Relaxed crystal structures

CsNb3O2N4 (Immm), relaxed in r2SCAN+rVV10:
{"group": "Immm", "cell": {"a": 9.328, "b": 3.989, "c": 17.159}, "sites": [["Cs", "4f", 0.2215, 0.5, 0], ["Nb", "8m", 0.1606, 0, 0.1884], ["Nb", "4j", 0.5, 0, 0.1945], ["N", "4i", 0, 0, 0.1179], ["O", "8m", 0.3362, 0, 0.122], ["N", "8m", 0.3358, 0, 0.2825], ["N", "4i", 0, 0, 0.2804]]}

RbNb3O2N4 (C2/m), relaxed in r2SCAN+rVV10:
{"group": "C2/m", "cell": {"a": 5.053, "b": 16.389, "c": 7.387, "beta": 95.62}, "sites": [["Rb", "4i", 0.7772, 0, 0.7085], ["Nb", "8j", 0.1635, 0.1842, 0.8408], ["Nb", "4h", 0, 0.3067, 0.5], ["N", "4g", 0, 0.112, 0], ["O", "8j", 0.3374, 0.1158, 0.663], ["N", "8j", 0.3418, 0.2856, 0.663], ["N", "4g", 0, 0.2797, 0]]}

RbNb3O2N4 (C2/c), relaxed in r2SCAN+rVV10:
{"group": "C2/c", "cell": {"a": 7.408, "b": 16.278, "c": 5.073, "beta": 95.67}, "sites": [["Rb", "4e", 0, 0.2468, 0.75], ["Nb", "8f", 0.8384, 0.0631, 0.3974], ["Nb", "4e", 0, 0.5632, 0.75], ["N", "4e", 0, 0.1383, 0.25], ["O", "8f", 0.6727, 0.1342, 0.6], ["N", "8f", 0.6598, 0.9639, 0.5893], ["N", "4e", 0, 0.9702, 0.25]]}

RbNb3O2N4 (P-1), relaxed in r2SCAN+rVV10:
{"group": "P-1", "cell": {"a": 7.404, "b": 8.678, "c": 5.067, "alpha": 89.26, "beta": 95.68, "gamma": 69.8}, "sites": [["Rb", "2i", 0.7753, 0.4971, 0.7223], ["Nb", "2i", 0.786, 0.128, 0.3892], ["Nb", "2i", 0.1101, 0.1252, 0.0927], ["Nb", "2i", 0.4474, 0.1261, 0.7423], ["N", "2i", 0.8887, 0.277, 0.2316], ["O", "2i", 0.5605, 0.2685, 0.5756], ["O", "2i", 0.2165, 0.2695, 0.8779], ["N", "2i", 0.6895, 0.9271, 0.595], ["N", "2i", 0.3685, 0.9288, 0.9167], ["N", "2i", 0.0251, 0.9402, 0.255]]}

KNb3O2N4 (C2/c), relaxed in r2SCAN+rVV10:
{"group": "C2/c", "cell": {"a": 7.406, "b": 15.596, "c": 5.069, "beta": 95.75}, "sites": [["K", "4e", 0, 0.2465, 0.75], ["Nb", "8f", 0.8382, 0.0657, 0.3966], ["Nb", "4e", 0, 0.5666, 0.75], ["N", "4e", 0, 0.144, 0.25], ["O", "8f", 0.6721, 0.1402, 0.5975], ["N", "8f", 0.6597, 0.9623, 0.5884], ["N", "4e", 0, 0.9684, 0.25]]}

NbSiN3 (P3m1), relaxed in r2SCAN+rVV10:
{"group": "P3m1", "cell": {"a": 3.03, "c": 7.288}, "sites": [["N", "1a", 0, 0, 0], ["Si", "1b", "1/3", "2/3", 0.0618], ["N", "1b", "1/3", "2/3", 0.3013], ["Nb", "1a", 0, 0, 0.4766], ["N", "1c", "2/3", "1/3", 0.6035]]}
